Relaxed structures from a DFT study of these cases:
- HfCl4 adsorbed on a full inhibitor layer of bis(dimethylamino)dimethylsilane (bound by SiMe2(NMe2)2 + H* → SiC4H12N* + C2H7N; 2.0 per nm²) on β-Si3N4(0001) with 6.0 OH and 6.0 NH per nm²
- the reaction O-H* + HfCl4 → O-HfCl3* + HCl at a full inhibitor layer of bis(dimethylamino)dimethylsilane (bound by SiMe2(NMe2)2 + H* → SiC4H12N* + C2H7N; 2.0 per nm²) on β-Si3N4(0001) with 6.0 OH and 6.0 NH per nm²
- the reaction O-[C4H12NSi]* + HfCl4 → O-HfCl3* + [C4H12NSi]Cl at a full inhibitor layer of bis(dimethylamino)dimethylsilane (bound by SiMe2(NMe2)2 + H* → SiC4H12N* + C2H7N; 2.0 per nm²) on β-Si3N4(0001) with 6.0 OH and 6.0 NH per nm²
- HfCl4 adsorbed on a full inhibitor layer of bis(dimethylamino)dimethylsilane (bound by SiMe2(NMe2)2 + H* → SiC4H12N* + C2H7N; 2.0 per nm²), less one molecule per cell, on β-Si3N4(0001) with 6.0 OH and 6.0 NH per nm²
- the reaction O-H* + HfCl4 → O-HfCl3* + HCl at a full inhibitor layer of bis(dimethylamino)dimethylsilane (bound by SiMe2(NMe2)2 + H* → SiC4H12N* + C2H7N; 2.0 per nm²), less one molecule per cell, on β-Si3N4(0001) with 6.0 OH and 6.0 NH per nm²
- the reaction O-[C4H12NSi]* + HfCl4 → O-HfCl3* + [C4H12NSi]Cl at a full inhibitor layer of bis(dimethylamino)dimethylsilane (bound by SiMe2(NMe2)2 + H* → SiC4H12N* + C2H7N; 2.0 per nm²), less one molecule per cell, on β-Si3N4(0001) with 6.0 OH and 6.0 NH per nm²

They can include metastable forms and reference structures, such as a clean host or a free molecule. Learned potentials proposed many of the starting structures, and made any amorphous part.

A slab (C12Cl4H69HfN63O9Si48), relaxed in r2SCAN+rVV10 with the first 60 atoms held:
206
Lattice="13.1581 0 0 -6.5791 11.3953 0 0 0 27.5" pbc="T T F"
H 10.907 0.976 6
H 6.859 1.361 6
H 1.971 1.461 6
H 4.328 4.775 6
H 0.28 5.159 6
H 8.55 5.26 6
H -2.251 8.573 6
H 6.859 8.958 6
H 1.971 9.058 6
H 4.546 1.866 6.36
H -0.657 2.727 6.36
H 9.269 3.005 6.359
H -2.033 5.664 6.36
H 5.922 6.525 6.36
H 2.689 6.803 6.359
H 4.546 9.463 6.36
H -0.657 10.323 6.36
H -3.89 10.602 6.359
N 8.772 0 7.197
Si 10.487 0.212 7.197
Si 7.731 1.379 7.197
Si 1.52 2.207 7.197
N -0.203 2.392 7.197
N 4.609 2.426 7.197
N 8.752 2.779 7.197
N 2.193 3.798 7.197
Si 3.908 4.011 7.197
Si 1.152 5.177 7.197
Si 8.099 6.006 7.197
N -1.97 6.225 7.197
N 6.376 6.191 7.197
N 2.173 6.577 7.197
N -4.386 7.597 7.197
Si -2.672 7.809 7.197
Si 7.731 8.975 7.197
Si 1.52 9.804 7.197
N -0.203 9.989 7.197
N 4.609 10.023 7.197
N -4.406 10.375 7.197
N 4.386 0 8.649
N 10.985 1.02 8.649
N 1.97 1.372 8.649
N 6.783 1.406 8.649
Si 5.059 1.591 8.649
Si -1.152 2.42 8.649
Si 9.251 3.586 8.649
N -2.193 3.799 8.649
N 4.406 4.818 8.649
N 0.203 5.205 8.649
N 8.549 5.171 8.649
Si -1.52 5.389 8.649
Si 5.427 6.218 8.649
Si 2.672 7.384 8.649
N 4.386 7.597 8.649
N -2.173 8.617 8.649
N 1.97 8.969 8.649
N 6.782 9.003 8.649
Si 5.059 9.188 8.649
Si -1.152 10.017 8.649
Si -3.908 11.183 8.649
N 8.774 0.002 10.12
Si 10.493 0.203 10.111
Si 7.74 1.39 10.095
Si 1.505 2.209 10.092
N -0.223 2.387 10.104
N 4.617 2.412 10.102
N 8.77 2.788 10.097
N 2.189 3.798 10.116
Si 3.909 3.998 10.1
Si 1.158 5.188 10.098
Si 8.089 6.009 10.093
N -1.962 6.207 10.107
N 6.362 6.191 10.095
N 2.184 6.586 10.095
N -4.387 7.598 10.118
Si -2.667 7.796 10.104
Si 7.74 8.988 10.096
Si 1.509 9.808 10.093
N -0.218 9.99 10.098
N 4.619 10.01 10.105
N -4.392 10.385 10.094
N 1.97 1.379 11.529
N 6.798 1.426 11.543
N 4.398 4.805 11.55
N 8.559 5.182 11.534
N 1.976 8.977 11.531
N 6.799 9.027 11.547
N 10.987 0.994 11.586
Si 5.079 1.589 11.569
Si -1.151 2.395 11.579
Si 9.254 3.603 11.554
N 0.22 5.224 11.551
Si -1.499 5.385 11.575
Si 5.421 6.199 11.558
Si 2.67 7.397 11.552
N -2.178 8.598 11.558
Si 5.08 9.177 11.563
Si -1.159 9.997 11.564
Si -3.906 11.198 11.552
N -2.184 3.792 11.68
N 4.387 7.592 11.661
N -2.189 11.394 11.666
N -0.13 2.373 12.946
N 6.446 6.204 12.91
N -0.135 9.985 12.92
Si 10.476 0.21 13.049
Si 7.722 1.338 13.005
Si 1.562 2.215 12.992
N 4.593 2.461 12.978
N 8.753 2.722 12.953
Si 3.911 4.034 13.022
Si 1.149 5.141 13.016
Si 8.123 6.017 12.995
N -1.995 6.251 12.992
N 2.174 6.529 12.963
Si -2.669 7.832 13.035
Si 7.731 8.936 13.011
Si 1.541 9.802 12.993
N 4.578 10.027 12.991
N -4.402 10.323 12.956
N 2.207 3.795 13.141
N 2.195 11.381 13.139
N -4.371 7.591 13.157
H 4.139 1.837 13.645
H 9.523 2.667 13.614
H -2.464 5.629 13.65
H 2.962 6.424 13.601
H 4.068 9.39 13.607
H -3.616 10.226 13.596
H -0.551 2.803 13.762
H 5.996 6.527 13.757
H -0.596 10.257 13.778
H 1.892 7.995 14.147
H 5.988 9.533 14.141
H 1.952 0.421 14.157
H 8.392 4.214 14.159
H -0.54 5.763 14.25
O 2.14 1.372 14.272
O 6.772 1.362 14.334
H 6.078 2.041 14.279
O 4.369 4.934 14.289
O 0.187 5.123 14.334
O 8.607 5.153 14.301
O -2.202 8.737 14.295
O 2.075 8.945 14.288
O 6.754 8.954 14.319
O 10.909 1.001 14.413
H 0.005 0.073 15.213
H 0.11 1.727 15.84
H 9.419 3.274 15.872
H -1.987 3.521 15.899
Si 4.545 4.93 15.948
H 6.731 6.142 15.927
H 8.171 0.604 15.957
Si 10.541 1.127 16.03
H 5.365 7.253 15.951
Si -2.215 8.834 15.966
H 0.268 9.124 16.032
H -4.605 9.566 15.985
H -0.567 10.667 16.011
H -3.485 10.934 16.013
C 0.032 0.68 16.12
H 4.884 9.923 16.121
H 2.515 10.515 16.07
H 2.095 4.59 16.244
H 4.727 1.385 16.262
H 3.316 2.448 16.289
C 10.353 2.942 16.334
H 2.528 6.289 16.309
C 5.734 6.301 16.345
C 9.036 0.144 16.439
C -0.608 9.65 16.415
C -3.657 9.923 16.396
N 5.169 3.434 16.501
C 2.848 5.287 16.615
H 0.919 0.41 16.693
C 4.304 2.288 16.723
H 6.977 2.375 16.68
H -1.278 5.501 16.659
H 9.368 5.761 16.696
N -2.363 7.315 16.721
H -0.289 6.952 16.8
H 8.696 7.384 16.819
N 11.964 0.451 16.933
H 7.119 4.125 16.884
C 6.485 3.263 17.092
C -1.23 6.497 17.112
C -3.634 6.751 17.138
C 5.201 10.37 17.07
H 10.285 3.2 17.391
H 5.842 6.418 17.427
H 6.146 9.912 17.355
H 8.854 0.121 17.513
H -0.507 9.732 17.5
H -3.772 10.007 17.479
H 2.828 5.254 17.707
H 4.176 2.078 17.794
H 4.449 10.151 17.826
Cl 0.119 3.281 18.034
H 6.426 3.136 18.182
H -1.195 6.357 18.2
H -3.68 6.65 18.231
Hf -0.678 1.397 19.175
Cl -5.756 11.018 19.412
Cl 10.197 1.04 19.583
Cl -0.285 2.309 21.29

A slab (C12Cl4H69HfN63O9Si48), relaxed in r2SCAN+rVV10 with the first 60 atoms held:
206
Lattice="13.1581 0 0 -6.5791 11.3953 0 0 0 27.5" pbc="T T F"
H 10.907 0.976 6
H 6.859 1.361 6
H 1.971 1.461 6
H 4.328 4.775 6
H 0.28 5.159 6
H 8.55 5.26 6
H -2.251 8.573 6
H 6.859 8.958 6
H 1.971 9.058 6
H 4.546 1.866 6.36
H -0.657 2.727 6.36
H 9.269 3.005 6.359
H -2.033 5.664 6.36
H 5.922 6.525 6.36
H 2.689 6.803 6.359
H 4.546 9.463 6.36
H -0.657 10.323 6.36
H -3.89 10.602 6.359
N 8.772 0 7.197
Si 10.487 0.212 7.197
Si 7.731 1.379 7.197
Si 1.52 2.207 7.197
N -0.203 2.392 7.197
N 4.609 2.426 7.197
N 8.752 2.779 7.197
N 2.193 3.798 7.197
Si 3.908 4.011 7.197
Si 1.152 5.177 7.197
Si 8.099 6.006 7.197
N -1.97 6.225 7.197
N 6.376 6.191 7.197
N 2.173 6.577 7.197
N -4.386 7.597 7.197
Si -2.672 7.809 7.197
Si 7.731 8.975 7.197
Si 1.52 9.804 7.197
N -0.203 9.989 7.197
N 4.609 10.023 7.197
N -4.406 10.375 7.197
N 4.386 0 8.649
N 10.985 1.02 8.649
N 1.97 1.372 8.649
N 6.783 1.406 8.649
Si 5.059 1.591 8.649
Si -1.152 2.42 8.649
Si 9.251 3.586 8.649
N -2.193 3.799 8.649
N 4.406 4.818 8.649
N 0.203 5.205 8.649
N 8.549 5.171 8.649
Si -1.52 5.389 8.649
Si 5.427 6.218 8.649
Si 2.672 7.384 8.649
N 4.386 7.597 8.649
N -2.173 8.617 8.649
N 1.97 8.969 8.649
N 6.782 9.003 8.649
Si 5.059 9.188 8.649
Si -1.152 10.017 8.649
Si -3.908 11.183 8.649
N 8.768 -0.001 10.114
Si 10.487 0.2 10.1
Si 7.738 1.389 10.098
Si 1.509 2.21 10.092
N -0.218 2.393 10.097
N 4.617 2.409 10.105
N 8.763 2.789 10.097
N 2.191 3.8 10.114
Si 3.911 3.997 10.102
Si 1.161 5.19 10.095
Si 8.087 6.01 10.093
N -1.963 6.212 10.103
N 6.361 6.192 10.1
N 2.187 6.587 10.096
N -4.386 7.6 10.118
Si -2.666 7.8 10.11
Si 7.74 8.988 10.095
Si 1.505 9.805 10.093
N -0.223 9.983 10.105
N 4.615 10.009 10.101
N -4.388 10.384 10.097
N 1.98 1.381 11.53
N 0.218 5.231 11.544
N 8.552 5.182 11.534
N 1.969 8.976 11.533
N 6.796 9.024 11.541
N 10.974 1.006 11.55
N 6.8 1.424 11.55
Si 5.081 1.583 11.571
Si -1.16 2.399 11.561
Si 9.247 3.602 11.556
N 4.4 4.8 11.556
Si -1.501 5.38 11.562
Si 5.418 6.198 11.565
Si 2.671 7.399 11.556
N -2.174 8.591 11.583
Si 5.076 9.185 11.567
Si -1.151 9.99 11.58
Si -3.904 11.199 11.554
N 10.966 3.794 11.664
N 4.388 7.595 11.667
N -2.184 11.386 11.678
N -0.135 2.387 12.916
N 6.434 6.178 12.931
Si 10.483 0.235 13.021
Si 7.726 1.35 13.016
Si 1.545 2.216 12.988
N 4.586 2.449 12.98
N 8.746 2.738 12.966
Si 3.905 4.021 13.023
Si 1.151 5.136 13.005
Si 8.114 6.01 12.995
N -2.006 6.232 12.987
N 2.176 6.526 12.964
Si -2.69 7.809 13.043
Si 7.718 8.942 13.003
Si 1.561 9.814 12.996
N -0.132 9.964 12.952
N 4.586 10.056 12.976
N -4.41 10.325 12.955
N 8.779 0.001 13.134
N 2.204 3.79 13.125
N 8.767 7.589 13.134
H 9.53 2.645 13.611
H -2.514 5.594 13.6
H 2.969 6.415 13.596
H 4.125 9.431 13.638
H -3.643 10.272 13.621
H 4.145 1.821 13.65
H -0.589 2.702 13.764
H 5.971 6.477 13.78
H -0.559 10.382 13.77
H 1.807 0.449 14.225
H 8.445 4.241 14.223
H -0.593 5.703 14.158
H 1.975 8.032 14.169
H 6.052 9.627 14.247
O 10.941 1.122 14.297
O 6.776 1.339 14.346
O 2.056 1.385 14.308
H 6.092 2.027 14.319
O 4.343 4.893 14.319
O 0.178 5.128 14.314
O 8.661 5.187 14.305
O 2.152 8.984 14.283
O 6.759 8.963 14.325
O -2.259 8.611 14.402
H -0.074 7.676 15.044
H -1.943 6.102 15.827
H -3.262 11.06 15.841
Si 11.003 1.093 15.968
H -0.605 3.077 16.003
H 10.856 3.542 16.005
Si 4.309 4.794 15.99
H 8.183 8.521 15.998
Si -2.552 8.735 16.033
H 0.247 9.134 15.993
H 2.395 3.212 16.098
H 5.588 6.931 16.114
H 8.92 6.932 16.088
H 3.852 7.211 16.093
C 0.037 8.069 16.056
H -1.517 10.988 16.099
H 8.586 1.493 16.216
H 1.856 4.879 16.189
H 2.335 11.174 16.221
H -5.63 10.79 16.34
C -1.587 2.813 16.403
H 7.6 3.478 16.412
H 7.062 5.157 16.426
C -2.471 10.545 16.395
H 0.634 1.129 16.479
C 2.637 4.189 16.522
C 4.633 6.554 16.492
H 0.887 7.576 16.532
C -4.167 7.954 16.463
C 9.29 0.741 16.577
N 5.516 3.735 16.585
N 5.499 11.302 16.564
H 5.704 9.213 16.674
C 0.323 0.149 16.837
H 5.972 1.694 16.798
C -1.532 6.382 16.802
H 4.038 9.793 16.757
H 4.249 2.079 16.872
C 6.873 4.173 16.852
N -1.2 7.839 16.853
H -0.633 5.793 16.967
C 5.062 10.009 17.064
C 5.241 2.428 17.155
H -1.547 2.951 17.486
H -4.329 7.947 17.54
H -2.624 10.768 17.453
H 2.582 4.118 17.611
H -2.273 6.139 17.564
H 4.638 6.674 17.578
H 9.25 0.733 17.668
H 0.537 0.09 17.913
H 7.074 4.218 17.931
H 5.105 9.963 18.161
H 5.299 2.441 18.253
Cl 0.21 10.422 18.394
Cl 0.883 6.53 19.02
Hf -0.559 8.37 19.207
Cl -2.838 8.081 19.658
Cl -0.003 8.821 21.429

A slab (C12Cl4H69HfN63O9Si48), relaxed in r2SCAN+rVV10 with the first 60 atoms held:
206
Lattice="13.1581 0 0 -6.5791 11.3953 0 0 0 27.5" pbc="T T F"
H 10.907 0.976 6
H 6.859 1.361 6
H 1.971 1.461 6
H 4.328 4.775 6
H 0.28 5.159 6
H 8.55 5.26 6
H -2.251 8.573 6
H 6.859 8.958 6
H 1.971 9.058 6
H 4.546 1.866 6.36
H -0.657 2.727 6.36
H 9.269 3.005 6.359
H -2.033 5.664 6.36
H 5.922 6.525 6.36
H 2.689 6.803 6.359
H 4.546 9.463 6.36
H -0.657 10.323 6.36
H -3.89 10.602 6.359
N 8.772 0 7.197
Si 10.487 0.212 7.197
Si 7.731 1.379 7.197
Si 1.52 2.207 7.197
N -0.203 2.392 7.197
N 4.609 2.426 7.197
N 8.752 2.779 7.197
N 2.193 3.798 7.197
Si 3.908 4.011 7.197
Si 1.152 5.177 7.197
Si 8.099 6.006 7.197
N -1.97 6.225 7.197
N 6.376 6.191 7.197
N 2.173 6.577 7.197
N -4.386 7.597 7.197
Si -2.672 7.809 7.197
Si 7.731 8.975 7.197
Si 1.52 9.804 7.197
N -0.203 9.989 7.197
N 4.609 10.023 7.197
N -4.406 10.375 7.197
N 4.386 0 8.649
N 10.985 1.02 8.649
N 1.97 1.372 8.649
N 6.783 1.406 8.649
Si 5.059 1.591 8.649
Si -1.152 2.42 8.649
Si 9.251 3.586 8.649
N -2.193 3.799 8.649
N 4.406 4.818 8.649
N 0.203 5.205 8.649
N 8.549 5.171 8.649
Si -1.52 5.389 8.649
Si 5.427 6.218 8.649
Si 2.672 7.384 8.649
N 4.386 7.597 8.649
N -2.173 8.617 8.649
N 1.97 8.969 8.649
N 6.782 9.003 8.649
Si 5.059 9.188 8.649
Si -1.152 10.017 8.649
Si -3.908 11.183 8.649
N 8.774 0.001 10.118
Si 10.492 0.202 10.107
Si 7.738 1.387 10.101
Si 1.506 2.208 10.094
N -0.222 2.389 10.1
N 4.621 2.413 10.102
N 8.765 2.788 10.097
N 2.189 3.798 10.118
Si 3.91 3.998 10.101
Si 1.159 5.188 10.098
Si 8.087 6.01 10.092
N -1.962 6.209 10.105
N 6.36 6.19 10.097
N 2.185 6.587 10.096
N -4.388 7.6 10.118
Si -2.667 7.798 10.104
Si 7.74 8.989 10.096
Si 1.51 9.807 10.093
N -0.217 9.989 10.098
N 4.62 10.011 10.105
N -4.391 10.386 10.096
N 1.965 1.376 11.534
N 8.554 5.183 11.533
N 1.978 8.979 11.533
N 6.8 9.029 11.547
N 10.985 0.999 11.574
N 6.801 1.417 11.555
Si 5.081 1.586 11.568
Si -1.155 2.4 11.569
Si 9.248 3.604 11.552
N 4.393 4.808 11.553
N 0.22 5.227 11.552
Si -1.5 5.384 11.572
Si 5.42 6.2 11.561
Si 2.672 7.4 11.554
N -2.173 8.596 11.56
Si 5.081 9.183 11.568
Si -1.156 9.998 11.564
Si -3.906 11.198 11.555
N -2.19 3.793 11.674
N 4.389 7.596 11.666
N -2.189 11.391 11.662
N -0.134 2.39 12.932
N 6.444 6.203 12.916
N -0.132 9.989 12.922
Si 10.475 0.224 13.038
Si 7.715 1.35 13.026
Si 1.557 2.214 12.997
N 4.591 2.463 12.955
N 8.743 2.735 12.958
Si 3.909 4.021 13.017
Si 1.151 5.142 13.016
Si 8.123 6.02 12.992
N -1.993 6.245 12.991
N 2.177 6.528 12.964
Si -2.663 7.827 13.033
Si 7.734 8.934 13.007
Si 1.546 9.809 12.995
N 4.582 10.043 12.993
N -4.403 10.324 12.963
N 2.204 3.794 13.149
N -4.366 7.592 13.149
N 2.196 11.39 13.137
H 9.52 2.671 13.611
H -2.48 5.626 13.64
H 2.962 6.429 13.606
H 4.079 9.412 13.619
H -3.618 10.229 13.605
H 4.296 1.843 13.704
H -0.556 2.845 13.731
H 6.008 6.574 13.751
H -0.6 10.237 13.784
H 1.909 0.415 14.168
H 8.429 4.226 14.165
H -0.549 5.762 14.236
H 1.893 8.005 14.153
H 6.001 9.52 14.162
O 2.071 1.367 14.301
O 4.37 4.893 14.307
O 0.187 5.133 14.338
O 8.624 5.171 14.3
O -2.187 8.714 14.304
O 6.754 8.918 14.313
O 2.078 8.954 14.291
O 10.913 1.062 14.375
O 6.828 1.343 14.399
H 6.315 2.135 14.644
H -0.041 0.253 15.1
H 10.605 3.67 15.579
H -0.211 2.67 15.77
H 3.553 2.184 15.877
H 8.977 3.048 15.872
Si 4.644 4.781 15.936
H 6.811 5.996 15.943
H 8.383 0.236 15.981
Si 10.574 1.227 15.99
Si -2.174 8.76 15.974
H -4.563 9.426 16.023
H -0.511 10.578 16.005
H 5.442 7.105 16.055
H 0.314 9.034 16.073
H 5.746 10.406 16.103
H -3.496 10.834 16.061
C 6.326 11.326 16.121
C 10.019 2.98 16.191
H 4.921 1.166 16.345
N 5.35 3.226 16.295
H 2.244 4.3 16.349
H 2.985 10.366 16.293
C 5.824 6.136 16.391
C -0.566 9.571 16.431
C -3.63 9.815 16.439
C 9.303 0.003 16.523
C 4.421 2.122 16.535
H 2.605 6.006 16.579
H -5.89 11.128 16.629
H -1.234 5.399 16.672
H 9.403 5.678 16.714
N -2.313 7.218 16.695
C -0.216 2.253 16.781
C 2.985 4.994 16.753
H -0.242 6.851 16.769
H 8.746 7.304 16.837
N 12.153 0.986 16.852
H 7.194 3.953 17.019
H 0.817 2.049 17.058
H 7.011 2.193 17.061
C -1.181 6.408 17.102
C -3.582 6.669 17.145
C 6.489 3.145 17.208
H 10.059 3.322 17.224
H -0.633 2.993 17.464
H 5.951 6.204 17.474
H -0.483 9.673 17.516
H -3.748 9.885 17.523
H 9.095 0.077 17.592
H 4.058 2.104 17.574
H 3.043 4.846 17.834
H -1.141 6.3 18.195
H -3.605 6.581 18.24
H 6.183 3.192 18.263
Cl 4.828 9.537 18.424
Hf 12.092 0.24 19.212
Cl 1.246 0.609 19.211
Cl 10.609 2.05 19.467
Cl 5.397 11.035 21.467

A slab (C12H69N63O9Si48), relaxed in r2SCAN+rVV10 with the first 60 atoms held:
201
Lattice="13.1581 0 0 -6.5791 11.3953 0 0 0 25" pbc="T T F"
H 10.907 0.976 6
H 6.859 1.361 6
H 1.971 1.461 6
H 4.328 4.775 6
H 0.28 5.159 6
H 8.55 5.26 6
H -2.251 8.573 6
H 6.859 8.958 6
H 1.971 9.058 6
H 4.546 1.866 6.36
H -0.657 2.727 6.36
H 9.269 3.005 6.359
H -2.033 5.664 6.36
H 5.922 6.525 6.36
H 2.689 6.803 6.359
H 4.546 9.463 6.36
H -0.657 10.323 6.36
H -3.89 10.602 6.359
N 8.772 0 7.197
Si 10.487 0.212 7.197
Si 7.731 1.379 7.197
Si 1.52 2.207 7.197
N -0.203 2.392 7.197
N 4.609 2.426 7.197
N 8.752 2.779 7.197
N 2.193 3.798 7.197
Si 3.908 4.011 7.197
Si 1.152 5.177 7.197
Si 8.099 6.006 7.197
N -1.97 6.225 7.197
N 6.376 6.191 7.197
N 2.173 6.577 7.197
N -4.386 7.597 7.197
Si -2.672 7.809 7.197
Si 7.731 8.975 7.197
Si 1.52 9.804 7.197
N -0.203 9.989 7.197
N 4.609 10.023 7.197
N -4.406 10.375 7.197
N 4.386 0 8.649
N 10.985 1.02 8.649
N 1.97 1.372 8.649
N 6.783 1.406 8.649
Si 5.059 1.591 8.649
Si -1.152 2.42 8.649
Si 9.251 3.586 8.649
N -2.193 3.799 8.649
N 4.406 4.818 8.649
N 0.203 5.205 8.649
N 8.549 5.171 8.649
Si -1.52 5.389 8.649
Si 5.427 6.218 8.649
Si 2.672 7.384 8.649
N 4.386 7.597 8.649
N -2.173 8.617 8.649
N 1.97 8.969 8.649
N 6.782 9.003 8.649
Si 5.059 9.188 8.649
Si -1.152 10.017 8.649
Si -3.908 11.183 8.649
N 8.772 0 10.117
Si 10.491 0.201 10.103
Si 7.738 1.388 10.101
Si 1.507 2.209 10.093
N -0.22 2.393 10.099
N 4.622 2.413 10.103
N 8.762 2.79 10.097
N 2.19 3.799 10.119
Si 3.911 3.998 10.1
Si 1.158 5.188 10.099
Si 8.086 6.01 10.093
N -1.962 6.209 10.105
N 6.36 6.191 10.096
N 2.185 6.586 10.095
N -4.388 7.599 10.12
Si -2.667 7.797 10.104
Si 7.739 8.989 10.098
Si 1.509 9.806 10.093
N -0.218 9.988 10.098
N 4.619 10.009 10.103
N -4.391 10.386 10.095
N 1.974 1.381 11.531
N 8.55 5.184 11.536
N 1.976 8.977 11.531
N 10.979 1.003 11.56
N 6.803 1.419 11.557
Si 5.084 1.587 11.569
Si -1.159 2.402 11.566
Si 9.246 3.604 11.553
N 4.396 4.806 11.552
N 0.219 5.226 11.553
Si -1.501 5.384 11.571
Si 5.419 6.201 11.56
Si 2.671 7.398 11.551
N -2.176 8.597 11.56
N 6.8 9.029 11.551
Si 5.08 9.184 11.567
Si -1.156 9.997 11.565
Si -3.903 11.201 11.552
N 10.964 3.796 11.668
N 4.389 7.596 11.664
N -2.186 11.392 11.663
N -0.134 2.395 12.92
N 6.442 6.209 12.918
N -0.13 9.991 12.921
Si 10.48 0.23 13.027
Si 7.722 1.346 13.027
Si 1.548 2.209 12.995
N 4.591 2.461 12.962
N 8.745 2.736 12.962
Si 3.905 4.02 13.015
Si 1.147 5.136 13.02
Si 8.121 6.02 12.996
N -1.998 6.246 12.99
N 2.18 6.521 12.958
Si -2.669 7.828 13.032
Si 7.73 8.943 13.014
Si 1.55 9.808 12.994
N 4.582 10.045 12.988
N -4.399 10.326 12.957
N 2.201 11.387 13.14
N 2.203 3.788 13.155
N -4.373 7.595 13.16
H 9.531 2.652 13.604
H -2.483 5.624 13.637
H 2.966 6.422 13.598
H 4.081 9.416 13.617
H -3.619 10.242 13.604
H 4.262 1.836 13.692
H 6.005 6.593 13.746
H -0.588 2.678 13.778
H -0.589 10.278 13.775
H 1.847 0.396 14.145
H 1.897 7.993 14.126
H 8.448 4.216 14.156
H -0.552 5.775 14.219
H 6.02 9.579 14.189
O 10.938 1.105 14.316
O 2.037 1.342 14.294
O 4.364 4.905 14.3
O 0.191 5.157 14.344
O 8.623 5.166 14.302
O -2.189 8.72 14.3
O 2.079 8.941 14.284
O 6.763 8.963 14.332
O 6.829 1.339 14.398
H 6.283 2.122 14.581
H 10.522 3.688 15.712
H 3.469 2.265 15.883
H 8.974 2.877 15.934
Si 4.629 4.813 15.926
H 6.823 5.978 15.918
Si 10.788 1.226 15.975
H 5.48 7.118 16.02
Si -2.155 8.788 15.963
H 0.334 9.055 16.034
H -0.484 10.603 16.001
H -3.473 10.868 16.049
H -4.543 9.468 16.053
H 2.123 11.354 16.146
H 0.843 2.328 16.22
H 3.471 10.246 16.236
H -5.91 11.241 16.188
H 4.827 1.202 16.264
C 10.015 2.891 16.263
N 5.289 3.255 16.316
H 2.209 4.421 16.348
C 5.841 6.145 16.368
C -0.54 9.589 16.411
C -3.598 9.854 16.443
C 4.35 2.157 16.516
H 2.629 6.115 16.543
C 3.127 11.231 16.559
H -0.557 3.274 16.743
C 2.976 5.095 16.736
H -1.227 5.434 16.683
H 9.445 5.691 16.705
N -2.296 7.255 16.704
N 12.3 1.189 16.764
H -0.226 6.878 16.772
H 8.76 7.308 16.768
H 5.791 10.482 16.84
C -0.002 2.352 16.919
C 6.453 11.345 16.932
H 6.943 2.166 17.007
H 7.164 3.92 17.009
C -1.167 6.442 17.109
C -3.569 6.694 17.119
C 6.444 3.123 17.194
H 10.02 3.164 17.321
H 5.976 6.218 17.45
H -0.443 9.674 17.497
H -3.692 9.938 17.528
H 4.009 2.088 17.56
H 3.055 11.224 17.649
H 3.029 4.965 17.821
H 0.407 2.395 17.937
H -6.237 11.303 17.924
H -1.123 6.337 18.203
H -3.633 6.626 18.215
H 6.164 3.148 18.258
